Relaxed crystal structures

Cd7P10 (Fdd2), relaxed in r2SCAN+rVV10:
{"group": "Fdd2", "cell": {"a": 23.004, "b": 27.562, "c": 4.619}, "sites": [["Cd", "8a", 0, 0, 0], ["Cd", "16b", 0.0032, 0.2015, 0.4767], ["Cd", "16b", 0.1169, 0.288, 0.659], ["Cd", "16b", 0.1192, 0.4178, 0.2807], ["P", "16b", 0.0339, 0.134, 0.837], ["P", "16b", 0.0366, 0.0642, 0.6313], ["P", "16b", 0.0422, 0.4367, 0.8642], ["P", "16b", 0.0447, 0.3697, 0.6107], ["P", "16b", 0.0827, 0.2485, 0.1975]]}

Cd3P2 (P42/nmc), relaxed in r2SCAN+rVV10:
{"group": "P4_2/nmc", "origin": 2, "cell": {"a": 8.747, "c": 12.27}, "sites": [["Cd", "8g", 0.25, 0.0387, 0.1318], ["Cd", "8g", 0.25, 0.5069, 0.399], ["Cd", "8g", 0.25, 0.5347, 0.8512], ["P", "4c", 0.75, 0.25, 0.0075], ["P", "4d", 0.25, 0.25, 0.4904], ["P", "8f", 0.0074, 0.9926, 0.25]]}

CdP4 (P21/c), relaxed in PBEsol:
{"group": "P2_1/c", "cell": {"a": 5.226, "b": 5.118, "c": 7.598, "beta": 99.18}, "sites": [["Cd", "2a", 0, 0, 0], ["P", "4e", 0.2584, 0.2111, 0.753], ["P", "4e", 0.396, 0.6057, 0.0988]]}

CdP2 (P43212), relaxed in PBEsol:
{"group": "P4_32_12", "cell": {"a": 5.272, "c": 19.685}, "sites": [["Cd", "8b", 0.1255, 0.3472, 0.2017], ["P", "8b", 0.0221, 0.0203, 0.6259], ["P", "8b", 0.1909, 0.7142, 0.4354]]}
